Relaxed structures: 4H SiC(11-20) on Pna21 ZnSiN2(010)

1 cell of SiC(11-20) on 2 of ZnSiN2(010), with [1-100] along [100]; the film is strained by −0.2% and −1.8% in the plane and +0.6% along its normal. The learned potential PET-MAD placed the film on the substrate, for up to three pairs of terminations. DFT then relaxed up to 6 Å on each side of the interface, with the rest of the substrate held and the rest of the film rigid, and the same atoms of each slab alone.

The interface (48 C, 48 N, 72 Si and 24 Zn atoms), relaxed in r2SCAN+rVV10:
192
Lattice="0 5.2289 0 -10.0373 0 0 0 0 50.4" pbc="T T F"
N -7.016 2.119 7.214
N -1.998 2.119 7.214
Zn -5.139 2.077 7.507
Zn -0.121 2.077 7.507
N -9.238 0.33 7.614
N -4.219 0.33 7.614
Si -7.613 0.675 7.721
Si -2.594 0.675 7.721
N -6.742 4.924 8.805
N -1.724 4.924 8.805
Zn -7.538 3.094 8.897
Zn -2.519 3.094 8.897
Si -10.019 4.845 8.969
Si -5.001 4.845 8.969
N -9.558 3.181 9.144
N -4.539 3.181 9.144
N -9.565 0.561 10.385
N -4.547 0.561 10.385
Si -5.027 2.239 10.542
Si -0.008 2.239 10.542
Zn -7.528 0.447 10.585
Zn -2.51 0.447 10.585
N -6.765 2.33 10.689
N -1.747 2.33 10.689
N -9.271 2.91 11.94
N -4.253 2.91 11.94
Si -7.533 2.994 12.094
Si -2.514 2.994 12.094
Zn -5.019 4.793 12.101
Zn 0 4.793 12.101
N -7.052 4.665 12.265
N -2.033 4.665 12.265
N -7.052 2.051 13.491
N -2.033 2.051 13.491
Si -7.531 0.38 13.658
Si -2.513 0.38 13.658
Zn -5.018 2.178 13.662
Zn 0 2.178 13.662
N -9.267 0.291 13.822
N -4.248 0.291 13.822
N -6.757 4.938 15.056
N -1.739 4.938 15.056
Zn -7.528 3.051 15.216
Zn -2.509 3.051 15.216
Si -5.022 4.849 15.22
Si -0.003 4.849 15.22
N -9.561 3.178 15.387
N -4.543 3.178 15.387
N -9.561 0.563 16.613
N -4.543 0.563 16.613
Zn -7.528 0.436 16.784
Zn -2.509 0.436 16.784
Si -5.022 2.235 16.78
Si -0.003 2.235 16.78
N -6.757 2.323 16.944
N -1.739 2.323 16.944
N -9.267 2.906 18.178
N -4.248 2.906 18.178
Si -7.531 2.994 18.342
Si -2.513 2.994 18.342
Zn -5.018 4.792 18.338
Zn 0 4.792 18.338
N -7.052 4.665 18.509
N -2.033 4.665 18.509
N -7.05 2.047 19.734
N -2.027 2.062 19.741
Si -7.528 0.373 19.902
Si -2.519 0.391 19.891
Zn -10.027 2.158 19.909
Zn -5.015 2.202 19.922
N -9.267 0.269 20.06
N -4.255 0.312 20.054
N -6.753 4.923 21.292
N -1.753 4.954 21.288
Zn -7.515 3.043 21.446
Si -0.026 4.813 21.442
Zn -2.506 3.083 21.455
Si -5.018 4.892 21.471
N -9.546 3.155 21.67
N -4.521 3.228 21.665
N -9.611 0.522 22.809
N -4.515 0.626 22.836
Zn -7.575 0.381 23.016
Zn -2.514 0.552 22.995
Si -0.025 2.189 23.034
Si -4.994 2.277 23.04
N -6.729 2.227 23.122
N -1.74 2.455 23.222
N -9.208 2.459 24.526
Si -7.477 2.842 24.51
N -4.261 3.017 24.52
Si -2.455 3.242 24.613
N -7.085 4.573 24.599
Zn -5.077 4.989 24.618
Zn -10.011 5.075 24.643
N -2.037 4.923 24.724
C -1.778 2.425 26.126
C -4.331 0.73 26.216
Si -2.483 0.661 26.158
Si -4.938 2.436 26.159
C -6.806 2.584 26.208
Si -9.937 2.684 26.175
Si -7.493 4.383 26.309
C -9.327 4.39 26.352
C -9.335 1.743 27.702
Si -7.451 1.713 27.722
Si -2.417 3.345 27.709
C -4.302 3.363 27.678
Si -4.919 5.132 27.732
C -1.814 5.114 27.728
Si -9.98 5.224 27.791
C -6.793 5.208 27.774
C -4.315 0.767 29.288
Si -2.438 0.765 29.274
Si -4.934 2.523 29.257
C -1.794 2.52 29.269
Si -9.952 2.587 29.272
C -6.817 2.567 29.272
C -9.337 4.342 29.317
Si -7.453 4.32 29.298
C -9.331 1.709 30.817
Si -7.444 1.698 30.82
C -4.313 3.394 30.809
Si -2.427 3.399 30.815
Si -9.958 5.183 30.842
C -6.813 5.173 30.832
Si -4.935 5.152 30.827
C -1.799 5.155 30.826
C -4.314 0.789 32.369
Si -2.428 0.796 32.369
Si -4.936 2.545 32.369
Si -9.955 2.557 32.369
C -6.815 2.55 32.37
C -1.797 2.551 32.369
C -9.332 4.311 32.37
Si -7.446 4.305 32.369
C -9.332 1.697 33.915
Si -7.446 1.691 33.915
C -4.314 3.404 33.915
Si -2.428 3.41 33.915
Si -9.955 5.172 33.915
C -6.815 5.165 33.915
Si -4.936 5.16 33.915
C -1.797 5.165 33.915
C -4.314 0.789 35.461
Si -2.428 0.796 35.46
Si -4.936 2.545 35.46
Si -9.955 2.557 35.461
C -6.815 2.55 35.461
C -1.797 2.551 35.46
C -9.332 4.311 35.461
Si -7.446 4.305 35.46
C -9.332 1.697 37.007
Si -7.446 1.691 37.006
C -4.314 3.404 37.006
Si -2.428 3.41 37.006
Si -9.955 5.172 37.007
C -6.815 5.165 37.007
Si -4.936 5.16 37.006
C -1.797 5.165 37.006
C -4.311 0.786 38.55
Si -4.935 2.54 38.548
C -1.794 2.548 38.547
Si -9.953 2.561 38.548
C -6.813 2.556 38.546
Si -2.427 0.792 38.554
C -9.331 4.317 38.55
Si -7.446 4.31 38.555
C -9.332 1.717 40.094
Si -7.448 1.697 40.075
C -4.314 3.387 40.093
Si -2.43 3.407 40.075
Si -4.935 5.144 40.079
Si -9.954 5.188 40.08
C -6.816 5.167 40.106
C -1.799 5.167 40.106
C -1.778 2.526 41.646
C -6.796 2.577 41.646
C -4.298 0.784 41.651
Si -2.424 0.786 41.696
Si -4.927 2.521 41.672
Si -9.945 2.581 41.672
C -9.316 4.319 41.65
Si -7.443 4.317 41.695
Si -7.552 1.51 42.938
Si -2.533 3.592 42.941
Si -0.043 0.14 42.965
Si -5.063 4.962 42.966
C -9.279 1.702 43.136
C -4.261 3.399 43.137
C -6.788 5.178 43.21
C -1.768 5.153 43.211

The strained slab of 4H SiC(11-20) alone (48 C and 48 Si atoms), relaxed in r2SCAN+rVV10:
96
Lattice="0 5.2289 0 -10.0373 0 0 0 0 30.24" pbc="T T F"
C -6.789 2.557 6.573
C -1.77 2.551 6.573
C -4.252 0.8 6.663
C -9.271 4.307 6.663
Si -5.05 2.373 6.812
Si -0.031 2.735 6.812
Si -2.522 0.971 6.856
Si -7.541 4.136 6.857
C -9.316 1.702 8.146
Si -7.437 1.707 8.096
C -4.297 3.406 8.145
Si -2.418 3.401 8.096
Si -4.921 5.148 8.133
Si -9.94 5.188 8.133
C -1.776 5.146 8.163
C -6.794 5.191 8.162
C -4.314 0.778 9.716
Si -2.429 0.797 9.725
Si -4.94 2.534 9.72
Si -9.959 2.574 9.72
C -6.821 2.551 9.7
C -1.802 2.556 9.7
C -9.333 4.331 9.716
Si -7.447 4.311 9.725
Si -7.443 1.698 11.25
Si -2.424 3.409 11.249
C -9.329 1.703 11.255
C -4.31 3.405 11.255
Si -9.953 5.177 11.258
C -6.813 5.173 11.261
Si -4.934 5.16 11.258
C -1.794 5.164 11.26
C -4.313 0.792 12.802
Si -2.428 0.799 12.802
Si -4.936 2.548 12.802
Si -9.955 2.561 12.802
C -6.815 2.554 12.802
C -1.796 2.554 12.802
C -9.332 4.315 12.802
Si -7.446 4.308 12.802
C -9.332 1.7 14.348
Si -7.446 1.694 14.347
C -4.313 3.407 14.348
Si -2.428 3.414 14.348
Si -9.955 5.175 14.348
C -6.815 5.168 14.348
Si -4.936 5.163 14.347
C -1.796 5.168 14.348
C -4.313 0.792 15.893
Si -2.428 0.799 15.893
Si -4.936 2.548 15.893
Si -9.955 2.561 15.893
C -6.815 2.554 15.894
C -1.796 2.554 15.893
C -9.332 4.315 15.894
Si -7.446 4.308 15.893
C -9.332 1.7 17.439
Si -7.446 1.694 17.439
C -4.313 3.407 17.439
Si -2.428 3.414 17.439
Si -9.955 5.175 17.439
C -6.815 5.168 17.439
Si -4.936 5.163 17.439
C -1.796 5.168 17.439
C -4.311 0.789 18.982
Si -2.426 0.796 18.987
Si -4.935 2.543 18.981
Si -9.953 2.565 18.981
C -6.813 2.559 18.978
C -1.794 2.551 18.979
C -9.331 4.32 18.983
Si -7.446 4.313 18.988
C -9.332 1.72 20.526
Si -7.447 1.701 20.508
C -4.314 3.39 20.526
Si -2.43 3.41 20.508
Si -4.935 5.147 20.512
Si -9.954 5.191 20.513
C -6.816 5.17 20.539
C -1.799 5.17 20.539
C -4.298 0.788 22.084
Si -2.424 0.79 22.128
Si -4.926 2.524 22.105
C -1.778 2.53 22.078
Si -9.944 2.584 22.105
C -6.796 2.58 22.079
C -9.316 4.322 22.083
Si -7.443 4.32 22.128
Si -0.043 0.143 23.398
Si -7.552 1.513 23.37
Si -2.533 3.595 23.373
Si -5.063 4.965 23.399
C -9.279 1.705 23.569
C -4.26 3.402 23.57
C -6.788 5.182 23.643
C -1.768 5.156 23.644

The interface (48 C, 48 N, 72 Si and 24 Zn atoms), relaxed in r2SCAN+rVV10:
192
Lattice="0 5.2289 0 -10.0373 0 0 0 0 50.4" pbc="T T F"
N -9.287 2.886 7.216
N -4.268 2.886 7.216
Zn -5.123 4.562 7.528
Zn -0.104 4.562 7.528
N -7.034 4.673 7.6
N -2.015 4.673 7.6
Si -7.751 3.154 7.7
Si -2.733 3.154 7.7
N -7.035 2.047 8.787
N -2.016 2.047 8.787
Zn -5.026 2.131 8.894
Zn -0.007 2.131 8.894
Si -7.54 0.385 8.958
Si -2.521 0.385 8.958
N -9.273 0.284 9.132
N -4.255 0.284 9.132
N -6.764 4.958 10.38
N -1.745 4.958 10.38
Si -5.022 4.846 10.542
Si -0.004 4.846 10.542
Zn -7.531 3.071 10.568
Zn -2.512 3.071 10.568
N -9.564 3.169 10.689
N -4.546 3.169 10.689
N -9.56 0.561 11.932
N -4.541 0.561 11.932
Zn -7.528 0.439 12.107
Zn -2.51 0.439 12.107
Si -5.019 2.233 12.089
Si 0 2.233 12.089
N -6.757 2.323 12.255
N -1.739 2.323 12.255
N -9.267 2.906 13.49
N -4.248 2.906 13.49
Zn -5.018 4.792 13.649
Zn 0 4.792 13.649
Si -7.531 2.994 13.654
Si -2.513 2.994 13.654
N -7.052 4.665 13.821
N -2.033 4.665 13.821
N -7.052 2.051 15.046
N -2.033 2.051 15.046
Si -7.531 0.38 15.213
Si -2.513 0.38 15.213
Zn -5.018 2.178 15.218
Zn 0 2.178 15.218
N -9.267 0.291 15.377
N -4.248 0.291 15.377
N -6.757 4.938 16.612
N -1.739 4.938 16.612
Zn -7.528 3.051 16.772
Zn -2.509 3.051 16.772
Si -5.022 4.849 16.776
Si -0.003 4.849 16.776
N -9.561 3.178 16.943
N -4.543 3.178 16.943
N -9.561 0.563 18.168
N -4.543 0.563 18.168
Zn -7.528 0.436 18.34
Zn -2.509 0.436 18.34
Si -5.022 2.235 18.336
Si -0.003 2.235 18.336
N -6.757 2.323 18.5
N -1.739 2.323 18.5
N -9.266 2.923 19.732
N -4.252 2.892 19.743
Si -7.527 2.985 19.9
Si -2.516 3.008 19.884
Zn -10.029 4.815 19.907
Zn -5.023 4.776 19.901
N -2.036 4.679 20.048
N -7.055 4.657 20.055
N -7.031 2.026 21.279
N -2.037 2.067 21.273
Si -2.514 0.388 21.446
Zn -5.02 2.083 21.441
Si -7.511 0.361 21.46
Zn -10.031 2.238 21.461
N -9.252 0.374 21.63
N -4.238 0.202 21.684
N -6.737 4.855 22.827
N -1.717 4.998 22.809
Zn -7.481 2.966 23.043
Zn -2.523 3.018 22.968
Si -5.025 4.664 23.041
Si -0.005 4.963 23.02
N -9.475 3.317 23.144
N -4.548 2.977 23.208
N -9.626 0.717 24.445
Si -0.026 2.558 24.55
Zn -7.537 0.23 24.62
N -4.535 0.233 24.567
Si -5.025 1.995 24.609
N -6.755 2.075 24.69
N -1.67 3.045 24.73
Zn -2.402 5.168 24.67
C -4.282 2.741 26.126
Si -4.993 4.505 26.146
Si -2.406 2.531 26.21
C -9.288 2.595 26.211
Si -7.421 2.728 26.182
C -6.835 4.452 26.218
Si -10.004 0.834 26.254
C -1.796 0.818 26.32
Si -7.426 0.061 27.729
C -4.313 0.077 27.695
C -6.811 1.823 27.717
Si -4.935 1.842 27.712
Si -9.958 3.475 27.721
C -1.805 3.456 27.736
C -9.305 5.215 27.728
Si -2.434 5.205 27.774
Si -9.962 0.874 29.277
C -1.808 0.856 29.308
C -9.324 2.626 29.271
Si -2.421 2.613 29.283
Si -7.441 2.665 29.269
C -4.301 2.67 29.266
C -6.824 4.423 29.285
Si -4.947 4.424 29.261
C -9.321 0.021 30.819
Si -7.442 0.041 30.824
C -4.307 0.038 30.814
Si -2.427 0.011 30.836
C -6.821 1.798 30.818
Si -4.937 1.794 30.814
Si -9.953 3.495 30.817
C -1.801 3.487 30.824
Si -9.955 0.888 32.366
C -1.803 0.881 32.366
C -9.323 2.643 32.366
Si -7.444 2.649 32.366
C -4.304 2.642 32.367
Si -2.425 2.637 32.366
C -6.822 4.403 32.366
Si -4.936 4.397 32.366
C -9.323 0.028 33.912
Si -7.444 0.035 33.912
C -4.304 0.028 33.912
Si -2.425 0.023 33.912
C -6.822 1.789 33.912
Si -4.936 1.782 33.912
Si -9.955 3.502 33.912
C -1.803 3.495 33.912
Si -9.955 0.888 35.457
C -1.803 0.881 35.458
C -9.323 2.643 35.457
Si -7.444 2.649 35.458
C -4.304 2.642 35.458
Si -2.425 2.637 35.457
C -6.822 4.403 35.458
Si -4.936 4.397 35.457
C -9.323 0.028 37.003
Si -7.444 0.035 37.003
C -4.304 0.028 37.004
Si -2.425 0.023 37.003
C -6.822 1.789 37.003
Si -4.936 1.782 37.003
Si -9.955 3.502 37.003
C -1.803 3.495 37.003
C -1.801 0.878 38.547
C -9.321 2.639 38.544
C -4.302 2.648 38.542
Si -2.424 2.632 38.545
Si -7.443 2.653 38.545
C -6.82 4.409 38.547
Si -9.954 0.884 38.551
Si -4.936 4.402 38.552
C -9.326 0.03 40.103
C -4.306 0.03 40.103
Si -2.425 0.007 40.076
Si -7.444 0.051 40.077
C -6.822 1.808 40.091
Si -4.937 1.789 40.072
Si -9.957 3.498 40.072
C -1.804 3.478 40.09
C -1.788 0.876 41.648
C -9.305 2.618 41.643
C -4.285 2.669 41.643
C -6.806 4.411 41.647
Si -9.951 0.878 41.693
Si -2.416 2.613 41.669
Si -7.434 2.673 41.669
Si -4.933 4.409 41.692
Si -5.041 1.601 42.935
Si -0.023 3.683 42.938
Si -7.57 0.232 42.962
Si -2.552 5.054 42.963
C -6.768 1.793 43.133
C -1.75 3.491 43.134
C -9.295 0.016 43.208
C -4.277 0.041 43.207
